Relaxed surfaces of ZrH2As2O6 (P-3m1)

Miller indices refer to the conventional cell with roughly a = 5.7 Å, c = 5.2 Å. A slab's termination, or an adsorbate's site, needn't be the most stable one. Unless it was free, the lattice is the bulk crystal's, which may come from another functional.

A (01-11) slab (8 As, 8 H, 24 O and 4 Zr atoms), relaxed in r2SCAN+D4 with the first 22 atoms held:
44
Lattice="5.673 0 0 2.8365 7.2376 0 0 0 32.5796" pbc="T T F"
O 1.461 3.597 13.055
O 4.212 3.597 13.055
As 2.836 0.145 13.242
O 5.673 5.926 14.059
H 2.836 1.242 14.257
Zr 5.673 3.903 14.486
H 2.836 6.563 14.715
O 5.673 1.879 14.913
As 5.673 0.423 15.73
O 4.212 4.208 15.917
O 7.134 4.208 15.917
O 1.375 0.262 16.662
O 4.298 0.262 16.662
As 2.836 4.047 16.85
O 2.836 2.591 17.666
H 2.836 5.145 17.864
Zr 2.836 0.568 18.094
H 5.673 3.228 18.323
O 5.673 5.782 18.521
As 5.673 4.325 19.337
O 1.375 0.873 19.525
O 4.298 0.873 19.525
H 2.836 0.408 7.377
As 2.836 0.611 8.855
O 2.836 2.33 8.963
O 4.262 7.218 9.467
O 7.084 7.218 9.467
H 2.836 2.611 9.912
Zr 2.836 6.934 11.014
O 2.836 5.09 11.267
As 2.836 3.429 12.047
O 1.464 0.309 12.282
O 4.209 0.309 12.282
O 4.301 4.161 20.298
O 7.045 4.161 20.298
As 5.673 1.041 20.533
O 2.836 6.618 21.312
Zr 2.836 4.774 21.565
H 5.673 1.859 22.668
O 4.262 4.49 23.112
O 7.084 4.49 23.112
O 5.673 2.14 23.617
As 5.673 3.859 23.725
H 5.673 4.062 25.202

A (0001) slab (4 As, 4 H, 12 O and 2 Zr atoms), relaxed in r2SCAN+D4 with the first 10 atoms held:
22
Lattice="5.673 0 0 -2.8365 4.9129 0 0 0 26.7253" pbc="T T F"
O 0 1.687 11.901
O -1.375 4.069 11.901
O 1.375 4.069 11.901
As 0 3.275 12.416
H 2.836 1.638 12.815
H 0 3.275 13.911
As 2.836 1.638 14.309
O 1.461 0.844 14.824
O 4.212 0.844 14.824
O 2.836 3.225 14.824
H 2.836 1.638 7.513
As 2.836 1.638 9.01
O 1.456 0.841 9.497
O 4.217 0.841 9.497
O 2.836 3.232 9.497
Zr 0 0 10.708
Zr 0 0 16.017
O 0 1.681 17.228
O -1.38 4.072 17.228
O 1.38 4.072 17.228
As 0 3.275 17.715
H 0 3.275 19.212
